Relaxed crystal structures

Cr3TiTe6 (P-31c), relaxed in r2SCAN:
{"group": "P-31c", "cell": {"a": 6.935, "c": 12.497}, "sites": [["Cr", "2b", 0, 0, 0], ["Ti", "2c", "1/3", "2/3", 0.25], ["Cr", "4f", "1/3", "2/3", -0.0073], ["Te", "12i", -0.0059, 0.3307, 0.6204]]}
